Relaxed structures: Pnma NiGe(001) on P4/mbm KAlF4(001)

4 cells of NiGe(001) on 3 of KAlF4(001), with [010] along [110]; the film is strained by +2.8% and −0.6% in the plane and −1.3% along its normal. The learned potential PET-MAD placed the film on the substrate, for up to three pairs of terminations. DFT then relaxed up to 6 Å on each side of the interface, with the rest of the substrate held and the rest of the film rigid, and the same atoms of each slab alone.

The interface (18 Al, 72 F, 32 Ge, 18 K and 32 Ni atoms), relaxed in r2SCAN+rVV10:
172
Lattice="4.9816 4.9816 0 -9.9631 4.9816 0 0 0 43.2" pbc="T T F"
K -0.01 2.484 6.713
K -4.992 7.466 6.713
K -0.01 7.466 6.713
F -2.5 2.501 7.367
F 2.482 2.501 7.367
F -5.003 4.974 7.367
F -0.022 4.974 7.367
F 4.96 4.974 7.367
F -2.5 7.482 7.367
F -0.959 1.542 9.137
Al -2.501 2.493 9.139
Al 2.48 2.493 9.139
F -4.047 3.437 9.14
F 0.935 3.437 9.14
Al -4.992 4.981 9.139
Al -0.01 4.981 9.139
Al 4.971 4.981 9.139
F -8.446 5.946 9.136
F -3.464 5.946 9.136
F 1.517 5.946 9.136
F -5.94 6.524 9.137
F -0.959 6.524 9.137
Al -2.501 7.474 9.139
F -4.047 8.418 9.14
F -6.522 4.021 9.159
F -1.54 4.021 9.159
F 3.441 4.021 9.159
F -0.003 0.007 10.911
F -2.506 2.484 10.911
F 2.476 2.484 10.911
F -4.985 4.989 10.911
F -0.003 4.989 10.911
F -2.505 7.465 10.911
K -4.982 2.491 12.221
K 0 2.491 12.221
K -7.472 4.982 12.221
K -2.491 4.982 12.221
K 2.491 4.982 12.221
K -4.982 7.472 12.221
F 0 0 13.515
F -2.491 2.491 13.515
F 2.491 2.491 13.515
F -4.982 4.982 13.515
F 0 4.982 13.515
F -2.491 7.472 13.515
Al 0 0 15.283
F -0.945 1.546 15.283
Al -2.491 2.491 15.283
Al 2.491 2.491 15.283
F -4.037 3.436 15.283
F 0.945 3.436 15.283
F -6.527 4.037 15.283
F -1.546 4.037 15.283
F 3.436 4.037 15.283
Al -4.982 4.982 15.283
Al 0 4.982 15.283
F -8.417 5.926 15.283
F -3.436 5.926 15.283
F 1.546 5.926 15.283
F -5.926 6.527 15.283
F -0.945 6.527 15.283
Al -2.491 7.472 15.283
F -4.037 8.417 15.283
F 0 0 17.051
F -2.491 2.491 17.051
F 2.491 2.491 17.051
F -4.982 4.982 17.051
F 0 4.982 17.051
F -2.491 7.472 17.051
K -4.982 2.491 18.345
K 0 2.491 18.345
K -7.472 4.982 18.345
K -2.491 4.982 18.345
K 2.491 4.982 18.345
K -4.982 7.472 18.345
F -0.047 0.04 19.614
F -2.467 2.448 19.634
F -0.089 5.121 19.639
F -7.351 7.386 19.618
F -5.043 5.046 19.691
F -2.383 7.4 19.695
F 0.949 3.439 21.151
F -4.041 3.437 21.327
F -4.032 8.41 21.273
Al -2.506 2.485 21.401
Al 2.474 2.478 21.376
F -1.559 4.024 21.369
F 3.428 4.019 21.37
Al -0.011 4.963 21.396
F -8.428 5.911 21.353
F 1.529 5.918 21.4
Al -4.985 9.944 21.379
F -0.979 1.507 21.452
F -6.536 4.02 21.473
Al -4.992 4.97 21.461
F -3.449 5.914 21.454
Al -2.502 7.459 21.463
F -5.968 6.491 21.562
F -0.984 6.479 21.614
F 2.322 2.558 23.128
F 0.078 4.789 23.146
F -4.94 9.888 23.139
F -2.536 2.523 23.166
F -4.936 4.899 23.236
F -2.621 7.528 23.234
K 2.555 5.016 23.697
K -2.381 4.987 23.818
K -7.488 5.09 23.812
Ge -5.068 4.885 26.347
Ge 1.105 3.64 26.403
Ge -2.969 7.72 26.508
Ge -1.771 1.592 26.607
Ni -0.636 7.707 27.035
Ni 0.543 1.456 27.111
Ni 3.315 4.233 27.109
Ni -2.931 5.412 27.089
Ni -7.133 4.777 27.481
Ni -4.984 6.928 27.514
Ni -0.942 3.529 27.575
Ni 1.261 5.715 27.56
Ge -3.439 3.225 27.967
Ge -4.526 9.299 27.98
Ge -7.279 7.071 28.062
Ge -0.98 5.778 28.215
Ge -6.164 3.507 29.214
Ge -3.716 5.967 29.247
Ge 0.051 2.248 29.267
Ge 2.53 4.729 29.263
Ni -2.31 2.108 29.756
Ni 0.201 4.581 29.82
Ni -6.054 5.846 29.777
Ni -3.525 8.311 29.815
Ni -0.423 0.216 30.39
Ni 2.076 2.704 30.418
Ni -4.157 3.95 30.41
Ni -1.676 6.46 30.416
Ge -1.794 4.071 31.017
Ge -8.016 5.321 31.014
Ge 0.708 6.574 31.018
Ge -5.523 7.813 31.012
Ge -1.592 1.387 32.053
Ge 0.898 3.878 32.053
Ge -5.329 5.123 32.053
Ge -2.838 7.614 32.053
Ni 0.775 1.515 32.652
Ni -5.452 2.76 32.652
Ni 3.266 4.006 32.652
Ni -2.961 5.251 32.652
Ni -1.075 3.363 33.286
Ni -7.302 4.608 33.286
Ni 1.416 5.854 33.286
Ni -4.811 7.099 33.286
Ge -3.426 3.225 33.799
Ge -0.935 5.716 33.799
Ge -7.162 6.961 33.799
Ge -4.672 9.452 33.799
Ge 0.079 2.209 34.983
Ge -6.148 3.455 34.983
Ge 2.57 4.7 34.983
Ge -3.657 5.946 34.983
Ni -2.258 2.058 35.458
Ni 0.232 4.548 35.458
Ni -5.994 5.794 35.458
Ni -3.504 8.284 35.458
Ni 2.153 2.626 36.001
Ni -4.074 3.871 36.001
Ni 4.644 5.117 36.001
Ni -1.583 6.362 36.001
Ge -1.788 4.075 36.511
Ge -8.015 5.321 36.511
Ge 0.703 6.566 36.511
Ge -5.524 7.812 36.511

The strained slab of Pnma NiGe(001) alone (32 Ge and 32 Ni atoms), relaxed in r2SCAN+rVV10:
64
Lattice="4.9816 4.9816 0 -9.9631 4.9816 0 0 0 24" pbc="T T F"
Ge 1.125 3.665 6.892
Ge -5.101 4.905 6.869
Ge -1.77 1.579 7.071
Ge -2.963 7.753 7.061
Ni 0.547 1.469 7.632
Ni 3.319 4.245 7.629
Ni -2.933 5.424 7.591
Ni -0.632 7.722 7.592
Ni -0.936 3.519 8.082
Ni -7.135 4.786 8.061
Ni 1.269 5.726 8.084
Ni -4.98 6.941 8.055
Ge -3.422 3.231 8.477
Ge -4.535 9.323 8.527
Ge -7.28 7.088 8.591
Ge -0.979 5.768 8.729
Ge 0.05 2.256 9.785
Ge -6.152 3.511 9.762
Ge 2.533 4.738 9.784
Ge -3.705 5.961 9.76
Ni -2.309 2.117 10.282
Ni 0.202 4.588 10.346
Ni -6.048 5.857 10.309
Ni -3.521 8.311 10.338
Ni -0.418 0.224 10.916
Ni 2.077 2.713 10.942
Ni -4.148 3.958 10.943
Ni -1.674 6.46 10.94
Ge -1.79 4.076 11.544
Ge -8.013 5.328 11.537
Ge 0.711 6.58 11.543
Ge -5.519 7.821 11.539
Ge -1.589 1.393 12.578
Ge 0.902 3.884 12.578
Ge -5.325 5.129 12.578
Ge -2.834 7.62 12.578
Ni 0.779 1.521 13.178
Ni -5.448 2.766 13.178
Ni 3.27 4.012 13.178
Ni -2.957 5.257 13.178
Ni -1.071 3.369 13.812
Ni -7.298 4.614 13.812
Ni 1.42 5.859 13.812
Ni -4.807 7.105 13.812
Ge -3.422 3.231 14.325
Ge -0.932 5.722 14.325
Ge -7.158 6.967 14.325
Ge -4.668 9.458 14.325
Ge 0.083 2.215 15.509
Ge -6.144 3.461 15.509
Ge 2.574 4.706 15.509
Ge -3.653 5.952 15.509
Ni -2.254 2.063 15.984
Ni 0.236 4.554 15.984
Ni -5.991 5.8 15.984
Ni -3.5 8.29 15.984
Ni 2.157 2.632 16.527
Ni -4.07 3.877 16.527
Ni 4.648 5.123 16.527
Ni -1.579 6.368 16.527
Ge -1.784 4.082 17.037
Ge -8.011 5.327 17.037
Ge 0.707 6.572 17.037
Ge -5.52 7.818 17.037
